Relaxed structures: Fm-3m Al(111) on C2/c Al2Ge2O7(100)

11 cells of Al(111) on 1 of Al2Ge2O7(100), with [2-31] along [010]; the film is strained by +4.7% and −5.0% in the plane and +0.6% along its normal. The learned potential PET-MAD placed the film on the substrate, for up to three pairs of terminations. DFT then relaxed up to 6 Å on each side of the interface, with the rest of the substrate held and the rest of the film rigid, and the same atoms of each slab alone.

The interface (Al90Ge24O84), relaxed in r2SCAN+rVV10:
198
Lattice="7.7249 0 0 0 9.7034 0 0 0 48" pbc="T T F"
O 3.325 2.94 6.9
O 4.401 7.789 6.901
O 5.543 0.933 6.98
O 2.178 5.785 6.983
Ge 2.691 4.302 7.715
Ge 5.03 9.153 7.714
Al 4.298 1.856 7.793
Al 3.426 6.707 7.795
O 3.518 0.296 8.387
O 4.203 5.147 8.389
O 1.554 3.769 8.94
O 6.169 8.629 8.94
O 4.473 2.219 9.572
O 3.253 7.072 9.572
Al 3.287 0.669 10.144
Al 4.438 5.521 10.146
O 7.193 1.774 10.322
O 0.532 6.625 10.319
O 5.97 4.431 10.366
O 1.756 9.282 10.365
Ge 1.964 3.609 10.634
Ge 5.761 8.462 10.634
Ge 5.795 2.696 10.657
Ge 1.93 7.547 10.656
O 2.126 1.864 10.904
O 5.6 6.717 10.902
Al 0.595 0.73 11.144
O 3.289 4.601 11.072
Al 7.132 5.582 11.144
O 4.436 9.453 11.072
O 0.609 4.174 11.612
O 7.117 9.025 11.612
O 5.168 2.525 12.275
O 2.555 7.378 12.275
O 0.629 0.855 12.955
O 7.096 5.707 12.955
Al 0.591 4.33 13.434
Al 7.134 9.182 13.434
O 3.336 0.558 13.677
O 2.106 3.191 13.672
O 4.389 5.409 13.677
O 5.619 8.042 13.672
Ge 5.785 2.362 13.902
Ge 1.94 7.213 13.902
Ge 1.922 1.458 14
Ge 5.803 6.31 14
O 5.969 0.629 14.229
O 7.198 3.262 14.224
O 1.756 5.481 14.229
O 0.527 8.114 14.224
Al 3.271 4.342 14.468
Al 4.454 9.193 14.468
O 4.492 2.965 14.946
O 3.233 7.816 14.946
O 1.285 1.291 15.616
O 6.44 6.142 15.616
O 3.233 4.468 16.285
O 4.492 9.32 16.285
Al 4.454 3.091 16.763
Al 3.271 7.943 16.763
O 5.969 1.952 17.002
O 0.527 4.171 17.007
O 1.756 6.804 17.002
O 7.198 9.022 17.007
Ge 1.922 1.123 17.231
Ge 5.803 5.975 17.231
Ge 5.785 0.219 17.33
Ge 1.94 5.071 17.33
O 3.336 2.024 17.554
O 5.619 4.242 17.559
O 4.389 6.875 17.554
O 2.106 9.094 17.559
Al 7.134 3.103 17.797
Al 0.591 7.955 17.797
O 0.629 1.726 18.276
O 7.096 6.578 18.276
O 5.147 0.052 18.945
O 2.578 4.904 18.945
O 7.096 3.229 19.615
O 0.629 8.081 19.615
Al 0.591 1.853 20.093
Al 7.134 6.704 20.093
O 2.106 0.713 20.332
O 4.389 2.932 20.337
O 5.619 5.565 20.332
O 3.336 7.783 20.337
Ge 1.94 4.736 20.561
Ge 5.785 9.588 20.561
Ge 5.803 3.832 20.659
Ge 1.922 8.684 20.659
O 7.198 0.785 20.884
O 1.756 3.004 20.888
O 0.527 5.636 20.884
O 5.969 7.855 20.888
Al 3.271 1.864 21.127
Al 4.454 6.716 21.127
O 4.476 0.48 21.586
O 3.24 5.346 21.611
O 6.386 3.734 22.291
O 1.29 8.426 22.268
O 3.247 2.04 22.931
O 4.516 6.856 22.978
O 0.509 1.598 23.303
Al 4.452 0.609 23.39
Al 3.271 5.483 23.441
O 1.743 4.367 23.585
O 5.992 9.202 23.612
Ge 1.806 2.608 23.76
Ge 5.8 3.528 23.921
Ge 1.903 8.34 23.898
O 7.125 6.455 24.015
Ge 5.768 7.494 24.08
O 5.574 1.784 24.17
O 3.269 9.329 24.198
O 4.41 4.456 24.311
O 2.113 6.628 24.302
Al 7.133 0.743 24.363
Al 0.634 5.392 24.66
O 7.226 3.818 24.908
O 0.602 8.993 24.913
O 1.918 2.487 25.515
O 5.114 7.729 25.684
O 7.394 1.264 26.133
Al 0.314 3.012 26.443
O 0.872 5.119 26.411
Al 0.554 9.512 26.614
Ge 3.022 1.872 26.969
Ge 5.708 7.282 27.31
O 2.092 0.14 27.387
O 7.472 8.252 27.539
Al 7.36 5.392 27.587
O 6.831 3.688 27.682
O 1.554 2.728 27.85
Al 2.294 9.522 29.187
Al 0.117 7.826 29.31
Al 6.355 3.314 29.357
Al 4.873 8.547 29.508
Al 1.519 2.507 29.604
Al 2.675 6.824 29.581
Al 4.287 1.604 29.703
Al 3.758 4.359 29.749
Al 7.056 0.724 29.769
Al 5.936 6.018 29.904
Al 0.217 3.681 31.672
Al 3.776 0.1 31.943
Al 1.024 0.989 31.917
Al 3.082 2.795 31.944
Al 2.305 5.402 31.933
Al 4.415 7.154 31.889
Al 1.672 8.076 31.862
Al 6.614 8.852 31.865
Al 5.901 1.872 31.987
Al 5.237 4.518 32.037
Al 7.386 6.284 32.07
Al 5.431 0.408 34.319
Al 2.622 1.29 34.319
Al 7.538 2.172 34.319
Al 4.729 3.055 34.319
Al 1.92 3.937 34.319
Al 6.835 4.819 34.319
Al 4.026 5.701 34.319
Al 1.217 6.583 34.319
Al 6.133 7.465 34.319
Al 3.324 8.347 34.319
Al 0.515 9.23 34.319
Al 7.07 0.702 36.629
Al 4.261 1.585 36.629
Al 1.451 2.467 36.629
Al 6.367 3.349 36.629
Al 3.558 4.231 36.629
Al 0.749 5.113 36.629
Al 5.665 5.995 36.629
Al 2.856 6.877 36.629
Al 0.047 7.759 36.629
Al 4.963 8.642 36.629
Al 2.154 9.524 36.629
Al 3.777 0.057 38.928
Al 0.969 0.939 38.928
Al 5.884 1.822 38.928
Al 3.075 2.704 38.928
Al 0.266 3.586 38.928
Al 5.182 4.468 38.928
Al 2.373 5.35 38.928
Al 7.289 6.232 38.928
Al 4.48 7.114 38.928
Al 1.671 7.996 38.928
Al 6.587 8.879 38.928
Al 5.405 0.322 41.251
Al 2.596 1.204 41.251
Al 7.512 2.086 41.251
Al 4.703 2.968 41.251
Al 1.894 3.85 41.251
Al 6.81 4.732 41.251
Al 4 5.614 41.251
Al 1.191 6.497 41.251
Al 6.107 7.379 41.251
Al 3.298 8.261 41.251
Al 0.489 9.143 41.251

The strained slab of Fm-3m Al(111) alone (Al66), relaxed in r2SCAN+rVV10:
66
Lattice="7.7249 0 0 0 9.7034 0 0 0 25.6" pbc="T T F"
Al 2.224 0.064 6.949
Al 7.14 0.946 6.949
Al 4.331 1.828 6.949
Al 1.522 2.71 6.949
Al 6.437 3.592 6.949
Al 3.628 4.474 6.949
Al 0.819 5.356 6.949
Al 5.735 6.239 6.949
Al 2.926 7.121 6.949
Al 0.117 8.003 6.949
Al 5.033 8.885 6.949
Al 3.828 0.314 9.287
Al 1.019 1.197 9.287
Al 5.935 2.079 9.287
Al 3.126 2.961 9.287
Al 0.317 3.843 9.287
Al 5.232 4.725 9.287
Al 2.424 5.607 9.287
Al 7.339 6.489 9.287
Al 4.53 7.372 9.287
Al 1.721 8.254 9.287
Al 6.637 9.136 9.287
Al 5.424 0.599 11.644
Al 2.615 1.481 11.644
Al 7.531 2.363 11.644
Al 4.722 3.245 11.644
Al 1.913 4.127 11.644
Al 6.828 5.009 11.644
Al 4.019 5.891 11.644
Al 1.21 6.774 11.644
Al 6.126 7.656 11.644
Al 3.317 8.538 11.644
Al 0.508 9.42 11.644
Al 2.147 0.011 13.954
Al 7.062 0.893 13.954
Al 4.253 1.775 13.954
Al 1.444 2.657 13.954
Al 6.36 3.539 13.954
Al 3.551 4.421 13.954
Al 0.742 5.303 13.954
Al 5.658 6.186 13.954
Al 2.849 7.068 13.954
Al 0.04 7.95 13.954
Al 4.956 8.832 13.954
Al 3.77 0.248 16.253
Al 0.961 1.13 16.253
Al 5.877 2.012 16.253
Al 3.068 2.894 16.253
Al 0.259 3.776 16.253
Al 5.175 4.658 16.253
Al 2.366 5.54 16.253
Al 7.282 6.423 16.253
Al 4.473 7.305 16.253
Al 1.664 8.187 16.253
Al 6.58 9.069 16.253
Al 5.398 0.512 18.576
Al 2.589 1.394 18.576
Al 7.505 2.276 18.576
Al 4.696 3.159 18.576
Al 1.887 4.041 18.576
Al 6.802 4.923 18.576
Al 3.993 5.805 18.576
Al 1.184 6.687 18.576
Al 6.1 7.569 18.576
Al 3.291 8.451 18.576
Al 0.482 9.333 18.576
